Relaxed structures from a DFT study of these cases:
- interstitial S in Mo (Im-3m)
- a neutral Mo vacancy in Mo (Im-3m)
- S trapped at a vacancy in Mo (Im-3m)
- S migration by the interstitial mechanism in Mo (Im-3m)

They can include metastable forms, forms that only their symmetry keeps from distorting, and reference structures, such as a clean host or a free molecule. Many lattices were held, and may come from another functional. Learned potentials proposed many of the starting structures, and made any amorphous part.

A supercell (108 Mo and 1 S atoms), relaxed in r2SCAN:
109
Lattice="0 -9.4642 -9.4642 9.4642 -9.4642 0 -9.4642 -9.4642 0" pbc="T T T"
Mo -3.159 -22.087 -9.458
Mo 3.159 -22.088 -9.458
Mo -3.163 -18.929 -9.452
Mo 3.162 -18.929 -9.451
Mo -3.159 -15.77 -9.458
Mo 3.159 -15.77 -9.458
Mo 0 -22.09 -9.449
Mo 0 -18.929 -9.433
Mo 0 -15.767 -9.449
Mo -1.574 -23.666 -7.886
Mo 1.574 -23.666 -7.886
Mo -4.736 -20.503 -7.886
Mo -1.584 -20.51 -7.886
Mo 1.584 -20.51 -7.886
Mo 4.736 -20.503 -7.886
Mo -4.736 -17.355 -7.886
Mo 4.736 -17.354 -7.886
Mo -7.841 -17.309 -7.886
Mo -1.584 -17.347 -7.886
Mo 1.584 -17.347 -7.886
Mo 7.84 -17.309 -7.886
Mo -4.732 -14.197 -7.886
Mo -1.574 -14.191 -7.886
Mo 1.574 -14.191 -7.886
Mo 4.732 -14.196 -7.886
Mo -1.623 -11.084 -7.886
Mo 1.623 -11.083 -7.886
S 0 -9.463 -7.886
Mo 0 -22.09 -6.323
Mo -3.163 -18.929 -6.32
Mo 0 -18.929 -6.339
Mo 3.162 -18.929 -6.32
Mo -6.298 -15.76 -6.303
Mo -3.159 -15.77 -6.314
Mo 0 -15.767 -6.323
Mo 3.159 -15.77 -6.314
Mo 6.298 -15.76 -6.303
Mo -6.306 -12.623 -6.314
Mo -3.167 -12.633 -6.303
Mo 0 -12.633 -6.27
Mo 3.166 -12.633 -6.303
Mo 6.305 -12.623 -6.314
Mo -3.172 -9.464 -6.268
Mo 3.172 -9.464 -6.268
Mo 0 -6.295 -6.27
Mo 0 -9.465 -5.744
Mo -1.585 -20.512 -4.76
Mo 1.584 -20.512 -4.761
Mo -1.585 -17.345 -4.761
Mo 1.584 -17.345 -4.761
Mo -4.726 -17.347 -4.734
Mo 4.725 -17.347 -4.734
Mo -7.884 -14.19 -4.733
Mo -4.732 -14.197 -4.73
Mo -1.581 -14.203 -4.733
Mo 1.58 -14.203 -4.733
Mo 4.732 -14.196 -4.731
Mo 7.883 -14.19 -4.733
Mo -1.633 -11.095 -4.658
Mo 1.632 -11.095 -4.658
Mo -4.739 -11.046 -4.734
Mo 4.739 -11.046 -4.734
Mo -1.633 -7.834 -4.658
Mo 1.632 -7.834 -4.658
Mo 0 -18.929 -3.296
Mo 0 -22.093 -3.187
Mo -3.169 -18.929 -3.188
Mo 3.168 -18.929 -3.188
Mo -3.167 -15.761 -3.169
Mo 0 -15.764 -3.187
Mo 3.166 -15.761 -3.169
Mo -6.298 -12.632 -3.169
Mo 6.298 -12.632 -3.169
Mo -6.298 -15.761 -3.139
Mo 6.298 -15.761 -3.139
Mo -3.167 -12.632 -3.139
Mo 0 -12.629 -3.12
Mo 3.166 -12.632 -3.138
Mo -3.169 -9.464 -3.12
Mo 3.168 -9.464 -3.12
Mo 0 -6.3 -3.12
Mo 0 -9.464 -3.012
Mo -1.632 -17.298 -1.65
Mo 1.632 -17.298 -1.65
Mo -4.732 -14.197 -1.577
Mo -1.581 -14.19 -1.574
Mo 1.58 -14.19 -1.574
Mo 4.732 -14.196 -1.577
Mo -7.832 -11.095 -1.65
Mo 7.832 -11.095 -1.649
Mo -4.726 -11.046 -1.573
Mo 4.725 -11.046 -1.573
Mo -4.726 -7.883 -1.573
Mo 4.725 -7.883 -1.573
Mo -1.581 -4.739 -1.574
Mo 1.58 -4.739 -1.574
Mo -1.584 -11.048 -1.547
Mo 1.584 -11.048 -1.547
Mo -1.585 -7.881 -1.547
Mo 1.584 -7.881 -1.547
Mo 0 -18.929 -0.564
Mo -3.167 -15.76 -0.004
Mo 0 -15.76 -0.037
Mo 3.166 -15.76 -0.005
Mo 6.298 -12.633 -0.004
Mo -6.293 -9.464 -0.039
Mo 6.292 -9.464 -0.039
Mo 0 -3.169 -0.037
Mo 3.166 -3.169 -0.004

A supercell (107 Mo and 1 S atoms), relaxed in r2SCAN:
108
Lattice="0 -9.4642 -9.4642 9.4642 -9.4642 0 -9.4642 -9.4642 0" pbc="T T T"
Mo -3.155 -22.085 -9.461
Mo 3.154 -22.085 -9.461
Mo 0 -18.929 -9.459
Mo -3.155 -15.772 -9.461
Mo 3.155 -15.772 -9.461
Mo 6.314 -15.778 -9.463
S 0.006 -9.463 -9.131
Mo -1.581 -23.667 -7.883
Mo 1.581 -23.667 -7.883
Mo -4.736 -20.51 -7.883
Mo -1.581 -20.508 -7.887
Mo 1.58 -20.508 -7.886
Mo 4.736 -20.51 -7.883
Mo -7.901 -17.369 -7.902
Mo 7.902 -17.369 -7.903
Mo -4.736 -17.347 -7.883
Mo -1.58 -17.349 -7.886
Mo 1.58 -17.349 -7.886
Mo 4.736 -17.347 -7.883
Mo -4.732 -14.196 -7.896
Mo -1.581 -14.19 -7.883
Mo 1.581 -14.19 -7.883
Mo 4.732 -14.196 -7.896
Mo -1.563 -11.023 -7.903
Mo 1.563 -11.023 -7.903
Mo 0 -25.239 -6.317
Mo 0 -22.085 -6.311
Mo -6.311 -18.929 -6.316
Mo -3.157 -18.928 -6.308
Mo 0 -18.929 -6.297
Mo 3.157 -18.928 -6.308
Mo 6.311 -18.928 -6.316
Mo -6.31 -15.774 -6.311
Mo -3.156 -15.77 -6.302
Mo 0 -15.772 -6.311
Mo 3.157 -15.77 -6.302
Mo 6.311 -15.774 -6.312
Mo -6.307 -12.623 -6.302
Mo -3.153 -12.618 -6.312
Mo 0 -12.618 -6.317
Mo 3.153 -12.619 -6.312
Mo 6.308 -12.623 -6.302
Mo 0 -9.464 -6.254
Mo -1.577 -20.506 -4.734
Mo 1.577 -20.506 -4.733
Mo -4.73 -17.355 -4.731
Mo -1.577 -17.351 -4.733
Mo 1.577 -17.351 -4.733
Mo 4.73 -17.355 -4.731
Mo -7.891 -14.193 -4.731
Mo -4.732 -14.196 -4.736
Mo -1.573 -14.2 -4.731
Mo 1.573 -14.2 -4.731
Mo 4.732 -14.197 -4.736
Mo 7.891 -14.193 -4.731
Mo -4.734 -11.038 -4.731
Mo -1.581 -11.047 -4.733
Mo 1.582 -11.047 -4.734
Mo 4.734 -11.038 -4.731
Mo -1.581 -7.881 -4.733
Mo 1.582 -7.881 -4.733
Mo 0 -22.079 -3.155
Mo -3.15 -18.929 -3.152
Mo 0 -18.929 -3.152
Mo 3.149 -18.929 -3.152
Mo -6.303 -15.767 -3.156
Mo 0 -15.779 -3.155
Mo 6.303 -15.767 -3.156
Mo -3.161 -12.626 -3.157
Mo 0 -12.619 -3.157
Mo 3.161 -12.626 -3.156
Mo -3.157 -9.464 -3.16
Mo 0 -9.464 -3.155
Mo 3.157 -9.464 -3.16
Mo 0 -6.309 -3.157
Mo -3.142 -15.786 -3.142
Mo 3.142 -15.786 -3.142
Mo -6.322 -12.608 -3.142
Mo 6.322 -12.607 -3.142
Mo -1.58 -17.351 -1.571
Mo 1.579 -17.351 -1.57
Mo -4.732 -14.197 -1.577
Mo -1.58 -14.19 -1.58
Mo 1.58 -14.19 -1.58
Mo 4.732 -14.197 -1.577
Mo -7.885 -11.042 -1.571
Mo -4.724 -11.045 -1.579
Mo -1.577 -11.042 -1.58
Mo 1.576 -11.042 -1.58
Mo 4.724 -11.045 -1.579
Mo 7.884 -11.043 -1.572
Mo -4.725 -7.884 -1.579
Mo -1.577 -7.887 -1.58
Mo 1.577 -7.887 -1.58
Mo 4.724 -7.884 -1.579
Mo -1.58 -4.739 -1.58
Mo 1.58 -4.739 -1.58
Mo -0.001 -15.74 -0.025
Mo 0 -12.62 0
Mo -6.274 -9.465 -0.021
Mo -3.159 -9.464 0
Mo 3.159 -9.464 0
Mo 6.274 -9.464 -0.021
Mo -6.314 -6.314 0.001
Mo 0 -6.308 0
Mo -3.151 -3.15 0.001
Mo -0.001 -3.188 -0.026
Mo 3.15 -3.15 0.001
